Relaxed surfaces of GeSb4Se4 (P-3m1)

Miller indices refer to the conventional cell with roughly a = 4.1 Å, c = 18.4 Å. A slab's termination, or an adsorbate's site, needn't be the most stable one. Unless it was free, the lattice is the bulk crystal's, which may come from another functional.

A (0001) slab (GeSb4Se4), relaxed in r2SCAN+D4 with the first 4 atoms held:
9
Lattice="4.0815 0 0 -2.0408 3.5347 0 0 0 28.6375" pbc="T T F"
Se 0 0 11.563
Sb 2.041 1.178 13.082
Se 0 2.356 14.935
Ge 0 0 16.53
Sb 2.041 1.178 7.122
Sb 0 2.356 8.733
Se 2.041 1.178 18.1
Sb 0 2.356 19.984
Se 0 0 21.48
